Relaxed crystal structures

Hf2GaO (P63/mmc), relaxed in r2SCAN:
{"group": "P6_3/mmc", "cell": {"a": 3.07, "c": 14.899}, "sites": [["Hf", "4f", "1/3", "2/3", 0.5992], ["Ga", "2c", "1/3", "2/3", 0.25], ["O", "2a", 0, 0, 0]]}

Hf2GaN (P63/mmc), relaxed in r2SCAN:
{"group": "P6_3/mmc", "cell": {"a": 3.204, "c": 13.829}, "sites": [["Hf", "4f", "1/3", "2/3", 0.5914], ["Ga", "2c", "1/3", "2/3", 0.25], ["N", "2a", 0, 0, 0]]}

Hf2GaC (P63/mmc), relaxed in PBEsol:
{"group": "P6_3/mmc", "cell": {"a": 3.253, "c": 13.892}, "sites": [["Hf", "4f", "1/3", "2/3", 0.5892], ["Ga", "2c", "1/3", "2/3", 0.25], ["C", "2a", 0, 0, 0]]}
